Relaxed point defects in GeSi6C7 (R3)

Each is one defect in a periodic cell, named by the atoms that it adds and removes. Nearby atoms may have rearranged, and its site needn't be the most stable one. Unless it was free, the lattice is the bulk crystal's, which may come from another functional.

One interstitial Ge atom (C42Ge7Si36, charge +2), loosely relaxed in r2SCAN:
85
Lattice="0 9.4747 2.5323 -8.2053 4.7373 -2.5323 -8.2053 0 7.5969" pbc="T T T"
C -5.342 5.706 -0.651
C -7.619 7.778 -0.594
C -8.209 4.741 -0.548
Si -2.361 2.015 0.006
Si -4.728 4.054 -0.003
Si -9.96 5.078 0.012
Si -7.056 6.087 0.039
Ge -4.147 7.115 0.007
Si -9.384 8.122 -0.001
Si -6.459 9.155 -0.002
Si -8.811 11.178 0.002
Ge -8.216 14.183 0.021
C -2.272 2.018 1.871
C -7.598 3.072 1.917
C -4.694 4.141 1.859
C -9.939 5.079 1.915
C -1.787 5.078 1.947
C -7.041 6.112 1.931
C -9.419 8.12 1.857
C -1.238 8.069 1.868
C -6.387 9.131 1.872
C -3.52 10.15 1.908
C -8.806 11.258 1.874
C -5.878 12.176 1.913
C -12.188 7.088 1.95
C -4.115 7.12 1.971
Ge -4.086 2.381 2.505
Si -9.354 3.401 2.491
Si -6.425 4.424 2.489
Si -11.672 5.404 2.528
Si -8.808 6.472 2.491
Si -11.122 8.527 2.508
Si -2.95 8.469 2.549
Ge -8.202 9.507 2.531
Si -5.278 10.491 2.521
Si -10.541 11.546 2.517
Si -7.616 12.538 2.549
Si -3.536 5.444 2.56
Si -5.872 7.457 2.551
C -6.172 4.341 4.338
C -8.918 6.749 4.332
C -7.015 1.375 4.44
C -9.468 3.275 4.381
C -14.595 4.377 4.41
C -11.722 5.449 4.428
C -3.502 5.464 4.437
C -14.05 7.45 4.449
C -5.885 7.46 4.442
C -2.94 8.488 4.443
C -11.222 8.633 4.397
C -13.57 10.491 4.396
C -5.324 10.462 4.403
C -10.49 11.533 4.406
C -12.907 13.625 4.404
C -8.212 9.54 4.511
Si -10.735 7.018 4.989
Si -8.833 1.597 5.077
Si -5.662 2.597 5.069
Si -11.212 3.696 5.107
Si -13.5 5.737 5.076
Si -5.249 5.794 5.057
Si -7.616 7.869 5.081
Si -4.701 8.817 5.05
Si -12.957 8.873 5.058
Si -9.964 9.875 5.071
Si -7.032 10.864 5.067
Ge -12.315 11.87 5.063
Ge -7.661 3.761 5.277
Ge -9.326 5.283 5.402
C -10.496 6.761 6.9
C -12.928 8.877 6.928
C -8.824 1.731 6.955
C -11.168 3.711 7
C -7.629 7.805 6.971
C -10.001 9.781 6.967
C -15.264 10.841 6.976
C -12.339 11.837 7.041
C -8.217 4.742 7.124
Si -7.044 6.14 7.627
Si -9.38 8.117 7.595
Si -6.436 9.144 7.6
Si -11.742 10.154 7.624
Si -14.091 12.17 7.625
Si -7.622 2.994 7.679
Si -10.041 5.047 7.71

One interstitial Ge atom (C42Ge7Si36, charge +3, atomic moments summing to 0.2 μB), relaxed in r2SCAN:
85
Lattice="0 9.4747 2.5323 -8.2053 4.7373 -2.5323 -8.2053 0 7.5969" pbc="T T T"
Ge -8.29 4.953 -2.375
C -5.348 5.708 -0.666
C -7.622 7.794 -0.629
C -8.217 4.751 -0.495
Si -2.378 2.069 -0.009
Si -4.694 4.084 0.012
Si -9.996 5.08 0.044
Si -7.037 6.116 0.048
Ge -4.139 7.109 0.001
Si -9.39 8.09 -0.007
Si -6.433 9.098 0.007
Si -8.941 11.027 0.112
C -2.29 2.005 1.864
C -7.62 3.057 1.9
C -4.718 4.134 1.872
C -1.806 5.03 1.897
C -9.967 5.079 1.919
C -7.037 6.112 1.918
C -9.432 8.078 1.866
C -1.245 8.059 1.854
C -6.386 9.128 1.869
C -3.507 10.158 1.903
C -8.818 11.23 1.908
C -12.309 7.117 1.97
C -4.104 7.111 1.972
C -5.857 12.181 1.956
Ge -4.111 2.379 2.532
Si -9.377 3.388 2.512
Si -6.452 4.415 2.514
Si -11.695 5.448 2.543
Si -8.801 6.437 2.516
Si -5.867 7.441 2.549
Si -11.145 8.469 2.537
Ge -8.209 9.455 2.542
Si -5.27 10.476 2.54
Si -10.572 11.518 2.53
Si -3.546 5.415 2.552
Si -2.996 8.481 2.567
Si -7.619 12.527 2.563
C -7.041 1.418 4.416
C -9.426 3.348 4.388
C -14.566 4.388 4.395
C -6.381 4.396 4.393
C -11.723 5.416 4.431
C -3.507 5.421 4.432
C -8.809 6.504 4.403
C -14.078 7.446 4.435
C -5.865 7.449 4.447
C -11.135 8.472 4.431
C -2.929 8.472 4.432
C -13.486 10.436 4.373
C -5.328 10.45 4.404
C -10.492 11.499 4.398
C -12.856 13.613 4.372
C -8.208 9.484 4.514
Si -8.804 1.715 5.03
Ge -8.205 4.739 5.025
Si -5.259 5.751 5.021
Si -10.558 6.779 5.018
Si -7.616 7.8 5.01
Si -12.881 8.788 5.044
Si -4.692 8.807 5.028
Si -9.972 9.823 5.045
Si -7.044 10.854 5.049
Si -5.847 2.739 5.07
Si -11.118 3.749 5.079
Si -13.442 5.802 5.071
Ge -12.297 11.853 5.056
C -8.835 1.82 6.911
C -10.532 6.727 6.904
C -12.917 8.882 6.924
C -9.987 9.843 6.946
C -11.152 3.749 6.969
C -8.229 4.726 7.011
C -7.605 7.795 6.965
C -15.238 10.845 6.973
C -12.259 11.849 7.03
Si -9.559 8.149 7.447
Si -6.322 9.299 7.445
Si -6.978 5.94 7.48
Si -7.608 3.071 7.611
Si -9.979 5.067 7.603
Si -11.721 10.161 7.614
Si -13.887 12.153 7.746
Ge -7.629 7.817 8.882

One interstitial Ge atom (C42Ge7Si36, charge +1, atomic moments summing to 0.6 μB), loosely relaxed in r2SCAN:
85
Lattice="0 9.4747 2.5323 -8.2053 4.7373 -2.5323 -8.2053 0 7.5969" pbc="T T T"
C -5.343 5.707 -0.648
C -7.618 7.781 -0.603
C -8.21 4.741 -0.542
Si -2.361 2.021 0.004
Si -4.724 4.055 -0.002
Si -9.961 5.08 0.017
Si -7.055 6.091 0.037
Ge -4.155 7.135 0.016
Si -9.385 8.131 -0.013
Si -6.462 9.16 -0.005
Si -8.815 11.18 -0.005
Ge -8.221 14.186 0.024
C -9.422 8.122 1.849
C -2.273 2.019 1.872
C -7.594 3.066 1.92
C -4.692 4.141 1.858
C -9.942 5.076 1.919
C -1.786 5.084 1.926
C -7.043 6.112 1.932
C -1.243 8.075 1.872
C -6.389 9.132 1.873
C -3.521 10.153 1.908
C -8.807 11.259 1.872
C -5.879 12.179 1.912
C -12.189 7.081 1.952
C -4.124 7.123 1.984
Ge -4.085 2.382 2.51
Si -9.351 3.398 2.494
Si -6.419 4.422 2.493
Si -11.683 5.4 2.536
Si -8.811 6.475 2.491
Si -11.125 8.518 2.518
Ge -8.205 9.505 2.531
Si -5.278 10.493 2.519
Si -10.54 11.543 2.519
Si -3.531 5.445 2.555
Si -5.877 7.456 2.557
Si -2.953 8.472 2.551
Si -7.615 12.537 2.552
C -6.144 4.332 4.33
C -8.925 6.753 4.328
C -6.998 1.339 4.43
C -9.462 3.281 4.376
C -14.604 4.377 4.41
C -11.754 5.451 4.42
C -3.495 5.461 4.437
C -5.89 7.456 4.447
C -2.941 8.488 4.445
C -11.217 8.613 4.407
C -13.569 10.484 4.396
C -5.32 10.46 4.401
C -10.486 11.526 4.406
C -12.904 13.612 4.404
C -14.038 7.442 4.462
C -8.213 9.533 4.509
Si -10.728 6.985 5.017
Si -8.802 1.617 5.079
Si -5.671 2.59 5.073
Si -11.206 3.726 5.11
Si -13.502 5.739 5.073
Si -5.245 5.788 5.055
Si -7.625 7.859 5.083
Si -4.702 8.813 5.054
Si -12.952 8.861 5.061
Si -9.965 9.866 5.076
Si -7.028 10.851 5.073
Ge -12.311 11.863 5.065
Ge -7.636 3.778 5.292
Ge -9.283 5.232 5.345
C -10.534 6.798 6.934
C -12.935 8.892 6.933
C -8.828 1.727 6.961
C -11.175 3.71 7.003
C -7.64 7.797 6.974
C -9.992 9.803 6.97
C -15.267 10.846 6.976
C -12.334 11.849 7.042
C -8.224 4.751 7.121
Si -7.05 6.136 7.624
Si -9.397 8.128 7.599
Si -6.436 9.131 7.592
Si -11.738 10.166 7.621
Si -14.09 12.175 7.623
Si -7.618 2.999 7.656
Si -10.05 5.076 7.666

One C vacancy (C83Ge12Si72, charge +2), relaxed in r2SCAN:
167
Lattice="-4.1026 11.8433 -2.5323 -8.2053 -9.4747 -2.5323 0 4.7373 12.6615" pbc="T T T"
C -9.966 0.337 -3.165
C -9.436 3.324 -3.208
C -8.806 6.498 -3.2
Si -7.038 -3.381 -2.522
Si -9.362 -1.38 -2.542
Si -8.786 1.688 -2.538
Si -5.856 2.695 -2.518
Si -11.05 3.833 -2.49
Ge -8.192 4.751 -2.53
Si -7.611 7.792 -2.517
Ge -4.102 11.842 -2.52
C -9.43 -1.399 -0.668
C -6.38 -0.363 -0.668
C -8.803 1.759 -0.668
C -5.33 5.708 -0.666
C -2.277 6.745 -0.667
C -4.713 8.877 -0.673
C -7.619 -6.43 -0.634
C -7.039 -3.376 -0.628
C -4.102 -2.369 -0.56
C -3.508 0.676 -0.624
C -5.865 2.699 -0.625
C -11.154 3.714 -0.644
C -2.935 3.73 -0.624
C -8.207 4.734 -0.56
C -7.609 7.782 -0.623
Si -6.432 -5.05 -0.008
Si -8.799 -3.046 -0.01
Si -5.858 -2.038 0.014
Si -2.95 -1.011 0.005
Ge -8.2 -0.002 0.002
Si -5.274 1.007 -0.017
Si -10.532 2.036 -0.01
Si -2.351 2.04 -0.024
Si -7.608 3.049 0.019
Si -4.698 4.057 -0.015
Si -9.953 5.077 0.019
Si -1.753 5.062 0.014
Si -7.043 6.092 0.021
Ge -4.096 7.087 0.003
Si -6.452 9.134 -0.001
Si -3.464 10.021 0.044
C -6.38 -5.1 1.865
C -8.803 -2.974 1.866
C -5.863 -2.042 1.907
C -2.93 -1.016 1.901
C -5.324 0.967 1.865
C -10.483 2.006 1.86
C -2.263 2.009 1.858
C -7.608 3.043 1.907
C -4.699 4.13 1.864
C -9.973 5.06 1.905
C -1.761 5.067 1.907
C -7.039 6.096 1.911
C -6.381 9.111 1.868
C -3.513 10.171 1.891
C -8.203 -0.001 1.974
C -4.103 7.108 1.973
Ge -8.205 -4.73 2.535
Si -5.27 -3.73 2.525
Si -4.719 -0.677 2.527
Ge -4.122 2.373 2.537
Si -9.37 3.371 2.521
Si -1.171 3.388 2.529
Si -6.445 4.404 2.523
Si -11.716 5.421 2.55
Si -8.804 6.426 2.523
Si -5.278 10.471 2.522
Si -7.613 -1.684 2.553
Si -9.957 0.329 2.55
Si -1.897 0.357 2.577
Si -7.043 1.355 2.551
Si -3.509 5.419 2.552
Si -5.862 7.43 2.553
Si -2.932 8.447 2.552
C -5.327 -3.772 4.402
C -7.605 -1.694 4.444
C -4.698 -0.609 4.399
C -9.968 0.327 4.442
C -1.74 0.327 4.424
C -7.035 1.362 4.441
C -9.43 3.334 4.398
C -1.222 3.341 4.398
C -6.378 4.376 4.399
C -11.712 5.412 4.446
C -3.504 5.416 4.439
C -8.813 6.495 4.407
C -5.866 7.434 4.44
C -2.934 8.472 4.436
C -5.325 10.443 4.393
C -4.7 13.603 4.395
C -8.203 -4.738 4.509
C -4.096 2.371 4.506
C -8.203 9.473 4.506
Si -8.8 1.688 5.05
Si -7.041 -3.381 5.083
Ge -4.106 -2.372 5.066
Si -9.368 -1.364 5.054
Si -6.444 -0.329 5.053
Si -3.524 0.687 5.084
Si -0.599 1.705 5.055
Si -5.859 2.699 5.081
Si -11.142 3.718 5.076
Si -2.938 3.732 5.086
Ge -8.204 4.734 5.06
Si -5.268 5.743 5.052
Si -10.554 6.776 5.051
Si -2.338 6.777 5.054
Si -7.613 7.786 5.078
Si -4.699 8.795 5.051
Si -7.04 10.829 5.079
Ge -4.101 11.842 5.06
C -9.427 -1.406 6.941
C -6.377 -0.361 6.931
C -8.805 1.76 6.931
C -5.327 5.705 6.93
C -2.276 6.746 6.932
C -4.703 8.866 6.929
C -7.038 -3.377 6.98
C -3.496 0.677 6.97
C -5.862 2.698 6.972
C -11.142 3.727 6.974
C -2.93 3.732 6.975
C -8.205 4.736 7.037
C -10.49 6.744 6.96
C -7.611 7.781 6.972
C -7.036 10.837 6.972
C -4.103 11.841 7.036
Si -8.798 -3.055 7.583
Si -5.855 -2.037 7.609
Ge -8.203 -0.001 7.589
Si -5.266 1.008 7.58
Si -10.543 2.031 7.578
Si -2.336 2.044 7.587
Si -7.609 3.049 7.606
Si -4.696 4.061 7.582
Si -9.956 5.054 7.6
Si -1.754 5.07 7.614
Si -7.039 6.091 7.608
Ge -4.102 7.105 7.591
Si -9.365 8.12 7.571
Si -6.441 9.144 7.578
Si -3.509 10.155 7.61
Si -5.856 12.172 7.61
C -8.803 -2.982 9.492
C -5.864 -2.038 9.505
C -5.324 0.97 9.46
C -2.272 2.012 9.472
C -7.609 3.047 9.501
C -4.702 4.13 9.462
C -1.761 5.066 9.512
C -7.04 6.099 9.503
C -6.383 9.111 9.461
C -3.509 10.149 9.505
C -5.866 12.172 9.506
C -8.204 0.001 9.568
C -4.103 7.106 9.569
Si -7.606 -1.677 10.132
Si -4.694 -0.673 10.11
Ge -4.101 2.371 10.122
Si -1.16 3.382 10.118
Si -6.439 4.407 10.114
Si -3.513 5.421 10.14
Si -2.939 8.459 10.141
Si -5.268 10.48 10.114
Si -4.696 13.523 10.106
C -1.221 3.34 12.026
